Relaxed structures from a DFT study of the aqueous equilibrium [In(C2H7NO)(H2O)4]³⁺ ⇌ [In(C2H7NO)(OH)(H2O)3]²⁺ + H⁺; ligand, in any protonation state: ethanolamine

They can include metastable forms and fragments. Learned potentials proposed many of the starting structures.

A dissolved species (2 C, 17 H, 1 In, 1 N and 6 O atoms, charge +3, singlet), relaxed in B3LYP-D4 in a continuum of water:
27
pbc="F F F"
In 0.517 -0.74 -0.572
N -0.467 1.243 -0.825
C -0.548 2.214 0.307
C -1.528 1.824 1.396
O -1.068 0.683 2.144
H 0.04 1.69 -1.597
H -1.411 1.068 -1.191
H 0.462 2.343 0.721
H -0.877 3.182 -0.098
H -2.518 1.602 0.961
H -1.631 2.684 2.075
O -1.157 -1.544 0.646
O 2.412 -0.182 -1.579
O 1.411 -2.757 -0.402
O -0.23 -1.477 -2.525
O 1.456 -0.185 1.374
H -1.984 -1.691 0.157
H -1.096 -1.129 -2.804
H 2.327 0.018 -2.528
H 1.879 -0.93 1.835
H 1.131 -3.26 0.383
H -1.491 0.677 3.017
H 2.384 -2.78 -0.408
H 2.876 0.577 -1.182
H 0.743 0.15 1.968
H -0.292 -2.447 -2.593
H -1.342 -0.834 1.32

A dissolved species (2 C, 19 H, 1 In, 1 N and 7 O atoms, charge +3, singlet), relaxed in B3LYP-D4 in a continuum of water:
30
pbc="F F F"
In -0.434 -0.084 -0.847
N 1.284 -0.857 0.318
C 1.245 -0.844 1.811
C 1.615 0.488 2.431
O 0.615 1.49 2.18
H 2.136 -0.386 -0.011
H 1.379 -1.83 0.006
H 1.972 -1.583 2.179
H 0.245 -1.161 2.136
H 2.587 0.836 2.04
H 1.713 0.336 3.517
O 0.802 0.578 -2.676
O -0.297 -1.839 -2.338
O -1.687 -1.925 -0.069
O -2.225 0.477 -1.988
O -1.643 0.765 0.9
O 0.417 2.048 -0.472
H -2.065 0.7 -2.922
H -0.999 1.043 1.597
H 0.581 -2.024 -2.712
H -0.214 2.757 -0.679
H -2.647 -1.815 -0.177
H 0.421 0.403 -3.553
H 0.712 2.215 2.818
H 1.017 1.525 -2.657
H -1.555 -2.13 0.872
H -0.592 -2.663 -1.915
H 0.597 2.117 0.498
H -2.253 0.139 1.324
H -2.727 1.221 -1.612

A dissolved species (2 C, 15 H, 1 In, 1 N and 5 O atoms, charge +3, singlet), relaxed in B3LYP-D4 in a continuum of water:
24
pbc="F F F"
In 0.617 0.004 -0.361
N -0.345 -1.31 1.141
C -1.384 -0.546 1.882
C -2.197 0.299 0.92
O -1.263 1.117 0.17
H -0.761 -2.118 0.663
H 0.355 -1.685 1.789
H -0.869 0.095 2.611
H -2.052 -1.23 2.424
H -2.767 -0.327 0.217
H -2.881 0.956 1.474
O 1.706 1.124 1.209
O 1.238 1.561 -1.777
O -0.378 -1.023 -2.062
O 2.468 -1.121 -0.734
H -1.71 1.571 -0.566
H 1.319 1.984 1.451
H 2.649 1.289 1.032
H 1.32 2.455 -1.398
H 0.671 1.648 -2.565
H 0.172 -1.149 -2.855
H -1.204 -0.607 -2.368
H 2.37 -2.09 -0.733
H 2.927 -0.895 -1.564

A dissolved species (2 C, 17 H, 1 In, 1 N and 6 O atoms, charge +3, singlet), relaxed in B3LYP-D4 in a continuum of water:
27
pbc="F F F"
In 0.504 -0.699 -0.604
N -0.517 1.265 -0.843
C -0.613 2.23 0.293
C -1.587 1.82 1.38
O -1.113 0.676 2.116
H -0.016 1.724 -1.612
H -1.458 1.078 -1.21
H 0.395 2.372 0.708
H -0.957 3.195 -0.108
H -2.575 1.591 0.946
H -1.698 2.672 2.067
O -1.273 -1.473 0.492
O 2.408 -0.129 -1.582
O 1.379 -2.724 -0.424
O -0.195 -1.398 -2.591
O 1.422 -0.148 1.356
H -1.398 -0.85 1.257
H -1.112 -1.162 -2.817
H 2.326 0.154 -2.509
H 1.851 -0.893 1.812
H 1.111 -3.215 0.374
H -1.538 0.655 2.988
H 2.352 -2.755 -0.448
H 2.904 0.574 -1.126
H 0.695 0.164 1.946
H -0.123 -2.36 -2.727
H -1.175 -2.366 0.866

A dissolved species (2 C, 17 H, 1 In, 1 N and 6 O atoms, charge +3, singlet), relaxed in B3LYP-D4 in a continuum of water:
27
pbc="F F F"
In 0.499 -0.974 0.526
N 0.118 1.61 -2.239
C -0.607 2.459 -1.252
C -1.433 1.651 -0.269
O -0.639 0.956 0.716
H -0.54 1.075 -2.821
H 0.676 2.191 -2.876
H 0.139 3.07 -0.725
H -1.276 3.129 -1.809
H -2.114 2.329 0.262
H -2.028 0.881 -0.78
O 1.832 -0.346 2.197
O 1.689 -0.171 -0.949
O -1.067 -1.77 -0.847
O -0.876 -1.692 2.113
O 1.382 -3.02 0.59
H 1.386 -0.04 3.007
H -1.309 -0.983 2.622
H 0.743 -3.754 0.548
H 2.047 -0.862 -1.527
H -1.166 -1.264 -1.673
H 0.778 0.909 -1.77
H -1.96 -1.832 -0.464
H 1.945 -3.201 1.363
H -0.468 -2.286 2.768
H 2.472 0.348 1.961
H -0.223 1.589 1.326

A dissolved species (2 C, 19 H, 1 In, 1 N and 7 O atoms, charge +3, singlet), relaxed in B3LYP-D4 in a continuum of water:
30
pbc="F F F"
In 0.831 0.505 0.342
N -2.863 -0.515 0.192
C -2.561 -1.281 -1.048
C -1.234 -2.013 -0.976
O -0.092 -1.146 -1.051
H -3.78 -0.058 0.122
H -2.902 -1.136 1.011
H -3.364 -2.016 -1.196
H -2.575 -0.574 -1.889
H -1.146 -2.577 -0.039
H -1.184 -2.724 -1.813
O 0.454 -1.323 1.668
O 2.785 -0.404 -0.071
O 0.856 1.143 -1.935
O 1.664 0.912 2.509
O 2.017 2.497 0.225
O -0.998 1.324 0.794
H 2.621 1.076 2.559
H 2.74 -1.228 -0.589
H 0.933 -1.207 2.507
H 1.712 3.114 -0.462
H 1.715 1.443 -2.277
H -1.118 2.167 0.33
H 0.736 -2.182 1.313
H 0.227 1.855 -2.142
H -2.138 0.247 0.399
H 2.035 3.01 1.05
H 3.406 0.179 -0.543
H 1.245 1.669 2.952
H -0.022 -0.756 -1.94

A dissolved species (2 C, 17 H, 1 In, 1 N and 6 O atoms, charge +3, singlet), relaxed in B3LYP-D4 in a continuum of water:
27
pbc="F F F"
In 0.535 -0.963 0.55
N 0.107 1.631 -2.22
C -0.592 2.476 -1.212
C -1.403 1.665 -0.22
O -0.593 0.971 0.753
H -0.567 1.118 -2.803
H 0.668 2.212 -2.855
H 0.168 3.078 -0.694
H -1.266 3.156 -1.75
H -2.078 2.342 0.323
H -2.004 0.896 -0.723
O 1.926 -0.278 2.149
O 1.662 -0.204 -0.994
O -1.091 -1.819 -0.724
O -0.705 -1.599 2.274
O 1.484 -2.977 0.668
H 1.514 -0.009 2.989
H -1.533 -1.097 2.378
H 0.916 -3.717 0.389
H 1.977 -0.908 -1.581
H -1.12 -1.453 -1.625
H 0.76 0.909 -1.772
H -1.991 -1.718 -0.367
H 1.834 -3.223 1.543
H -0.957 -2.54 2.27
H 2.521 0.449 1.893
H -0.171 1.602 1.36

A dissolved species with 12 outer waters (2 C, 41 H, 1 In, 1 N and 18 O atoms, charge +3, singlet), relaxed in B3LYP-D4 in a continuum of water:
63
pbc="F F F"
In 0.207 -0.126 -0.882
N -0.366 2.406 -3.551
C -0.875 3.369 -2.532
C -1.503 2.681 -1.332
O -0.561 1.949 -0.541
H -1.122 1.809 -3.909
H 0.034 2.905 -4.354
H -0.028 3.996 -2.224
H -1.628 4.007 -3.015
H -1.966 3.455 -0.701
H -2.285 1.977 -1.645
O 1.713 0.252 0.712
O 1.431 0.734 -2.376
O -1.412 -0.467 -2.36
O -1.175 -0.826 0.679
O 0.983 -2.172 -1.156
H 1.312 0.671 1.539
H -1.572 -0.074 1.218
H 0.29 -2.856 -1.364
H 1.776 0.058 -2.979
H -1.076 -1.022 -3.122
H 0.388 1.762 -3.153
H -2.133 -1.01 -1.959
H 1.499 -2.471 -0.366
H -0.746 -1.448 1.349
H 2.385 0.886 0.352
H 0.115 2.58 -0.13
O 2.351 -2.403 1.156
H 2.401 -1.422 1.13
H 3.246 -2.729 1.331
O -0.986 -3.801 -1.949
H -1.02 -4.753 -1.772
H -1.801 -3.409 -1.555
O 1.65 3.794 3.146
H 2.57 3.921 3.428
H 1.142 4.465 3.63
O 0.59 1.279 2.847
H 0.999 2.129 3.124
H 0.654 0.634 3.595
O -0.515 -2.203 -4.173
H -0.684 -2.95 -3.557
H -1.091 -2.362 -4.937
O -1.41 -4.775 2.763
H -2.366 -4.66 2.64
H -1.162 -5.452 2.113
O -2.031 1.186 2.159
H -1.115 1.347 2.501
H -2.549 0.91 2.931
O 3.141 1.989 -0.785
H 2.634 1.551 -1.53
H 4.078 1.98 -1.027
O 1.23 3.626 0.354
H 2.035 3.192 -0.006
H 1.377 3.696 1.322
O -2.944 -2.197 -0.908
H -2.5 -1.776 -0.137
H -3.887 -2.259 -0.695
O 0.465 -0.775 4.612
H 1.274 -1.083 5.047
H 0.279 -1.443 3.907
O -0.055 -2.406 2.46
H -0.519 -3.273 2.553
H 0.834 -2.595 2.082

A dissolved species with 12 outer waters (2 C, 39 H, 1 In, 1 N and 17 O atoms, charge +3, singlet), relaxed in B3LYP-D4 in a continuum of water:
60
pbc="F F F"
In -0.477 0.072 0.461
N -1.255 -1.179 2.138
C -2.234 -0.385 2.917
C -3.187 0.34 1.981
O -2.412 1.105 1.038
H -1.699 -2.019 1.754
H -0.478 -1.502 2.735
H -1.671 0.339 3.522
H -2.812 -1.03 3.595
H -3.815 -0.379 1.433
H -3.834 1.018 2.558
O 0.501 1.373 1.957
O -0.086 1.696 -0.971
O -1.47 -1.196 -1.024
O 1.404 -0.911 -0.024
H -2.97 1.344 0.241
H 0.721 2.269 1.6
H 1.322 0.985 2.386
H 0.073 2.562 -0.505
H -0.765 1.821 -1.696
H -1.19 -1.052 -1.968
H -2.472 -1.202 -1.022
H 1.471 -1.849 0.317
H 1.614 -0.938 -0.998
O -4.128 -1.159 -1.058
H -4.227 -0.184 -1.155
H -4.481 -1.537 -1.878
O 2.525 0.212 3.193
H 3.315 0.087 2.646
H 2.143 -0.695 3.314
O -1.796 1.695 -2.983
H -1.437 0.853 -3.356
H -1.711 2.365 -3.679
O 1.606 -3.356 0.989
H 2.475 -3.792 0.789
H 0.92 -3.975 0.696
O 1.226 -2.166 3.416
H 1.41 -2.713 2.614
H 1.35 -2.754 4.177
O 1.948 -0.81 -2.656
H 2.653 -1.367 -3.021
H 2.27 0.124 -2.703
O -3.822 1.562 -1.156
H -3.177 1.687 -1.895
H -4.465 2.284 -1.22
O 0.817 3.674 0.559
H 1.728 3.829 0.19
H 0.452 4.54 0.794
O -0.63 -0.712 -3.523
H 0.344 -0.791 -3.363
H -0.85 -1.35 -4.219
O 4 -4.497 0.419
H 4.43 -4.9 1.19
H 4.642 -3.844 0.096
O 2.323 1.872 -2.423
H 1.452 1.833 -1.966
H 2.149 2.334 -3.259
O 3.242 3.806 -0.624
H 3.968 3.461 -0.081
H 3.059 3.102 -1.289

A dissolved species with 12 outer waters (2 C, 43 H, 1 In, 1 N and 19 O atoms, charge +3, singlet), relaxed in B3LYP-D4 in a continuum of water:
66
pbc="F F F"
In 0.576 0.058 0.956
N 0.232 3.444 -0.866
C -0.13 4.128 0.406
C -1.071 3.305 1.267
O -0.474 2.119 1.792
H -0.624 3.203 -1.406
H 0.815 4.051 -1.452
H 0.801 4.35 0.944
H -0.62 5.077 0.147
H -1.409 3.938 2.102
H -1.956 2.993 0.701
O 1.896 1.326 2.503
O 1.652 1.037 -0.534
O -1.392 0.35 -0.19
O -0.552 -0.625 2.662
O 2.381 -1.205 1.763
H 2.467 0.684 2.955
H -1.521 -0.693 2.444
H 2.217 -2.175 1.8
H 1.418 0.695 -1.424
H -1.454 -0.159 -1.044
H 0.77 2.552 -0.709
H -2.129 0.034 0.393
H 3.114 -1.076 1.116
H -0.276 -1.477 3.122
H 2.506 1.91 1.978
H 0.181 2.351 2.472
O 0.391 -2.001 -0.05
H -0.465 -2.324 -0.434
H 1.083 -2.133 -0.751
O -3.911 -2.933 0.645
H -3.204 -3.03 -0.04
H -3.817 -3.708 1.219
O -3.056 -0.626 1.702
H -3.441 -1.492 1.39
H -3.78 -0.125 2.106
O 3.274 2.819 0.726
H 4.218 2.621 0.637
H 2.821 2.23 0.077
O 1.441 -3.808 1.758
H 1.848 -4.629 1.444
H 0.939 -3.428 1.004
O 3.905 -0.539 -0.391
H 4.775 -0.131 -0.514
H 3.229 0.175 -0.511
O 1.073 -0.168 -3.042
H 1.432 0.172 -3.875
H 1.601 -0.971 -2.82
O -1.543 -0.801 -2.631
H -2.143 -0.256 -3.196
H -0.619 -0.593 -2.915
O 2.387 -2.239 -1.867
H 2.739 -3.087 -2.176
H 3.124 -1.767 -1.41
O -3.209 0.921 -3.967
H -2.952 1.618 -3.317
H -2.885 1.238 -4.823
O 0.186 -2.804 3.941
H 0.616 -3.351 3.242
H -0.571 -3.325 4.25
O -1.865 -2.994 -1.179
H -1.694 -3.821 -1.654
H -1.867 -2.276 -1.863
O -2.32 2.505 -1.89
H -2.168 1.789 -1.237
H -2.993 3.076 -1.486

A dissolved species (2 C, 14 H, 1 In, 1 N and 5 O atoms, charge +2, singlet), relaxed in B3LYP-D4 in a continuum of water:
23
pbc="F F F"
In -0.647 -0.509 0.535
N 1.543 -0.294 0.962
C 2.278 0.149 -0.248
C 1.512 1.262 -0.938
O 0.176 0.77 -1.187
H 1.667 0.38 1.724
H 1.918 -1.185 1.302
H 2.373 -0.716 -0.919
H 3.285 0.504 0.012
H 1.989 1.517 -1.895
H 1.454 2.159 -0.303
O -1.092 1.503 1.486
O -2.585 -0.311 -0.598
O -0.194 -2.21 -0.891
O -1.327 -1.65 2.093
H -0.41 1.494 -1.465
H -1.83 1.486 2.12
H -1.295 2.22 0.861
H -2.485 -0.293 -1.566
H -3.1 0.483 -0.371
H -0.823 -2.95 -0.85
H -0.144 -1.953 -1.828
H -2.265 -1.856 1.965

A dissolved species (2 C, 16 H, 1 In, 1 N and 6 O atoms, charge +2, singlet), relaxed in B3LYP-D4 in a continuum of water:
26
pbc="F F F"
In 0.561 -0.897 0.038
N -0.606 2.449 -0.985
C -1.961 1.863 -0.757
C -1.985 0.833 0.371
O -1.456 -0.422 0.022
H -0.615 3.098 -1.78
H -0.299 2.989 -0.165
H -2.639 2.695 -0.52
H -2.283 1.404 -1.703
H -1.484 1.269 1.259
H -3.049 0.707 0.645
O 0.347 -2.559 -1.483
O 1.242 0.509 -1.35
O 1.166 0.294 1.89
O 2.626 -1.808 0.32
O 0.09 -2.567 1.501
H 0.095 -2.242 -2.368
H -0.308 -3.239 -1.25
H 0.147 1.71 -1.175
H 2.152 0.787 -1.161
H 0.469 0.339 2.567
H 1.391 1.219 1.689
H 3.256 -1.201 0.745
H 3.045 -2.078 -0.515
H -0.703 -2.388 2.034
H 0.801 -2.764 2.135

A dissolved species (2 C, 14 H, 1 In, 1 N and 5 O atoms, charge +2, singlet), relaxed in B3LYP-D4 in a continuum of water:
23
pbc="F F F"
In -0.646 0.041 -0.035
N 1.372 -0.796 0.52
C 2.286 0.373 0.454
C 1.888 1.275 -0.721
O 0.522 1.637 -0.679
H 1.384 -1.23 1.447
H 1.652 -1.521 -0.149
H 2.18 0.924 1.4
H 3.331 0.043 0.351
H 2.129 0.752 -1.67
H 2.518 2.182 -0.679
O -1.151 0.861 2.012
O -1.776 -1.742 0.71
O -0.8 -0.949 -2.069
O -2.659 0.856 -0.558
H -1.269 0.185 2.701
H -0.486 1.481 2.358
H -1.289 -2.583 0.654
H -2.629 -1.898 0.267
H -0.08 -0.695 -2.672
H -0.805 -1.922 -2.058
H -2.897 1.67 -0.08
H -2.778 1.055 -1.503

A dissolved species (2 C, 16 H, 1 In, 1 N and 6 O atoms, charge +2, singlet), relaxed in B3LYP-D4 in a continuum of water:
26
pbc="F F F"
In -0.779 -0.571 0.382
N 2.177 0.495 -1.581
C 2.28 1.535 -0.513
C 0.919 1.999 0.002
O 0.308 1.115 0.909
H 3.107 0.157 -1.857
H 1.739 0.882 -2.426
H 2.875 1.108 0.307
H 2.83 2.385 -0.941
H 1.099 2.962 0.514
H 0.269 2.225 -0.868
O -1.917 0.303 -1.381
O -2.332 -2.228 0.224
O -2.481 0.29 1.609
O -0.22 -1.701 2.273
O 0.526 -1.538 -0.936
H -1.37 0.417 -2.177
H -2.314 1.174 -1.209
H -2.559 -2.448 -0.696
H -2.043 -3.065 0.628
H -3.028 -0.36 2.082
H -2.185 0.93 2.279
H 0.546 -2.289 2.159
H 0.008 -1.119 3.019
H 1.593 -0.357 -1.289
H 0.951 -2.297 -0.51

A dissolved species (2 C, 16 H, 1 In, 1 N and 6 O atoms, charge +2, singlet), relaxed in B3LYP-D4 in a continuum of water:
26
pbc="F F F"
In 0.465 -0.625 -0.969
N -0.91 0.959 -0.174
C -1.545 0.873 1.173
C -0.599 1.156 2.323
O 0.397 0.125 2.455
H -1.657 1.014 -0.874
H -0.408 1.852 -0.254
H -2.35 1.621 1.225
H -1.999 -0.122 1.277
H -0.099 2.129 2.176
H -1.196 1.208 3.245
O 0.988 0.848 -2.642
O -0.032 -1.984 0.78
O 2.064 0.355 0.32
O -1.366 -1.397 -2.103
O 1.671 -2.106 -1.716
H 0.765 0.143 3.352
H 0.284 0.993 -3.298
H 1.251 1.734 -2.339
H 0.556 -2.756 0.823
H 0.122 -1.464 1.605
H 1.71 0.314 1.244
H 2.904 -0.134 0.323
H -1.839 -0.74 -2.643
H -1.152 -2.129 -2.707
H 1.973 -1.864 -2.604

A dissolved species (2 C, 18 H, 1 In, 1 N and 7 O atoms, charge +2, singlet), relaxed in B3LYP-D4 in a continuum of water:
29
pbc="F F F"
In 0.237 -0.281 -1.023
N 0.885 0.675 0.87
C 0.386 0.22 2.198
C -0.968 0.782 2.58
O -2.018 0.234 1.764
H 1.902 0.548 0.848
H 0.742 1.687 0.778
H 1.099 0.553 2.967
H 0.369 -0.879 2.207
H -0.968 1.881 2.486
H -1.155 0.523 3.633
O -1.723 1.035 -0.811
O 0.623 1.88 -1.956
O 1.394 -2.163 -0.134
O -0.305 -1.156 -2.79
O -1.283 -1.748 0.048
O 2.547 -0.115 -1.624
H 2.779 0.598 -2.241
H -0.225 2.352 -1.906
H -1.722 -1.234 0.766
H 0.701 -2.782 0.152
H 0.301 -0.866 -3.488
H -2.049 0.868 0.107
H -2.874 0.38 2.195
H 2.932 -0.919 -2.008
H -1.991 -2.015 -0.561
H 0.862 1.878 -2.898
H -2.428 0.73 -1.404
H 1.949 -2.663 -0.755

A dissolved species (2 C, 16 H, 1 In, 1 N and 6 O atoms, charge +2, singlet), relaxed in B3LYP-D4 in a continuum of water:
26
pbc="F F F"
In -1.335 -0.472 0.187
N 2.087 1.18 0.691
C 2.603 0.409 -0.473
C 1.544 0.168 -1.531
O 0.54 -0.778 -1.125
H 1.232 0.715 1.154
H 1.804 2.128 0.409
H 3.433 0.975 -0.917
H 2.995 -0.545 -0.094
H 2.034 -0.207 -2.441
H 1.008 1.095 -1.779
O -2.634 -0.997 -1.307
O -3.169 -0.266 1.54
O -0.082 0.025 1.754
O -1.08 -2.671 0.793
O -1.402 1.74 -0.455
H 2.814 1.288 1.408
H 0.934 -1.659 -1.006
H -2.152 -1.044 -2.147
H -3.987 -0.022 1.074
H -3.073 0.381 2.26
H -0.524 0.623 2.377
H -0.271 -2.862 1.297
H -1.09 -3.305 0.056
H -0.571 2.231 -0.343
H -1.658 1.869 -1.384

A dissolved species (2 C, 16 H, 1 In, 1 N and 6 O atoms, charge +2, singlet), relaxed in B3LYP-D4 in a continuum of water:
26
pbc="F F F"
In 1.105 0.542 0.013
N 0.406 -1.583 -0.3
C -0.988 -1.943 -0.679
C -2 -1.769 0.437
O -2.213 -0.379 0.75
H 1.035 -1.931 -1.03
H 0.67 -2.101 0.547
H -1.01 -3.004 -0.971
H -1.274 -1.345 -1.556
H -1.665 -2.299 1.345
H -2.949 -2.215 0.105
O 0.007 0.532 1.993
O 1.485 2.766 0.281
O -0.827 1.317 -0.869
O 1.748 0.695 -2.16
O 3.028 0.284 0.701
H -0.927 0.278 1.778
H -0.954 2.277 -0.797
H 0.739 3.276 0.64
H 3.262 -0.656 0.697
H 1.141 1.199 -2.729
H -3.077 -0.273 1.178
H 2.238 2.952 0.868
H 2.627 1.09 -2.29
H -1.575 0.892 -0.384
H -0.033 1.398 2.432

A dissolved species with 12 outer waters (2 C, 38 H, 1 In, 1 N and 17 O atoms, charge +2, singlet), relaxed in B3LYP-D4 in a continuum of water:
59
pbc="F F F"
In 0.315 0.002 0.541
N 2.494 0.08 1.053
C 3.266 0.697 -0.049
C 2.506 1.875 -0.634
O 1.201 1.405 -1.004
H 2.613 0.629 1.914
H 2.841 -0.876 1.235
H 3.417 -0.067 -0.825
H 4.252 1.033 0.302
H 3.027 2.254 -1.526
H 2.411 2.69 0.101
O -0.029 1.851 1.809
O -1.686 0.272 -0.387
O 0.756 -1.575 -0.959
O -0.477 -1.248 2.035
H 0.636 2.137 -1.378
H -0.648 1.589 2.545
H -0.443 2.619 1.328
H -1.705 0.511 -1.355
H -2.284 0.927 0.085
H 0.197 -2.393 -0.878
H 0.64 -1.279 -1.9
H -1.256 -1.706 1.673
O -0.457 3.174 -2.078
H -0.976 2.477 -2.551
H -0.12 3.781 -2.755
O 1.156 -3.146 2.917
H 0.706 -3.993 2.779
H 0.516 -2.449 2.585
O -1.004 -3.399 -3.676
H -1.048 -3.586 -2.708
H -1.925 -3.402 -3.979
O -1.238 3.82 0.445
H -0.982 3.726 -0.505
H -1.139 4.756 0.672
O -1.643 0.925 -2.978
H -2.452 0.816 -3.5
H -0.993 0.256 -3.318
O -0.914 -3.68 -0.927
H -0.705 -4.504 -0.463
H -1.674 -3.265 -0.441
O 2.404 2.357 3.115
H 1.509 2.29 2.718
H 2.264 2.23 4.065
O 0.176 -0.979 -3.537
H -0.257 -1.857 -3.717
H 0.872 -0.872 -4.204
O -1.435 0.609 3.71
H -1.16 -0.185 3.167
H -2.403 0.632 3.662
O -3.275 2.024 0.806
H -2.67 2.801 0.763
H -3.354 1.816 1.75
O -2.752 -2.189 0.347
H -3.713 -2.288 0.278
H -2.539 -1.301 -0.019
O 3.373 -2.722 1.398
H 2.567 -2.962 1.923
H 3.242 -3.141 0.534

A dissolved species with 12 outer waters (2 C, 40 H, 1 In, 1 N and 18 O atoms, charge +2, singlet), relaxed in B3LYP-D4 in a continuum of water:
62
pbc="F F F"
In -0.192 -0.71 -0.385
N 2.231 2.164 -0.434
C 3.039 1.469 -1.475
C 2.194 0.598 -2.389
O 1.641 -0.548 -1.737
H 1.735 1.466 0.217
H 1.509 2.758 -0.86
H 3.549 2.233 -2.079
H 3.798 0.869 -0.955
H 2.831 0.261 -3.22
H 1.357 1.172 -2.809
O -1.217 -1.68 -1.94
O -1.911 -1.007 0.996
O 0.999 0.313 1.043
O 0.574 -2.646 0.479
O -0.791 1.313 -1.139
H 2.826 2.772 0.141
H 2.365 -1.204 -1.499
H -0.946 -1.256 -2.769
H -2.694 -0.428 0.796
H -1.672 -0.819 1.948
H 0.461 0.662 1.768
H 1.383 -2.427 1.01
H 0.888 -3.32 -0.18
H -1.255 1.853 -0.442
H -1.376 1.328 -1.944
O -0.722 -4.175 -2.712
H -0.955 -3.257 -2.381
H -1.416 -4.757 -2.369
O -2.521 5.303 0.088
H -3.265 5.72 0.553
H -1.763 5.879 0.277
O -3.755 -0.714 -2.043
H -2.867 -1.148 -1.941
H -3.902 -0.248 -1.193
O -2.405 1.294 -3.3
H -3.029 0.61 -2.943
H -2.933 2.102 -3.388
O -3.916 0.696 0.403
H -4.667 0.743 1.013
H -3.381 1.518 0.55
O -0.926 2.325 3.238
H -1.339 2.854 3.941
H 0.009 2.589 3.246
O 2.804 -1.578 1.581
H 3.097 -1.669 2.516
H 2.228 -0.768 1.521
O 1.57 -4.396 -1.34
H 0.753 -4.423 -1.912
H 1.699 -5.298 -1.011
O -2.109 2.673 0.748
H -2.255 3.632 0.563
H -1.69 2.612 1.637
O 3.456 -2.314 -1.02
H 3.385 -2.135 -0.055
H 2.919 -3.122 -1.164
O 3.687 -1.945 4.187
H 4.179 -1.193 4.552
H 2.971 -2.096 4.825
O -1.221 -0.429 3.514
H -1.909 -0.624 4.168
H -1.135 0.553 3.512
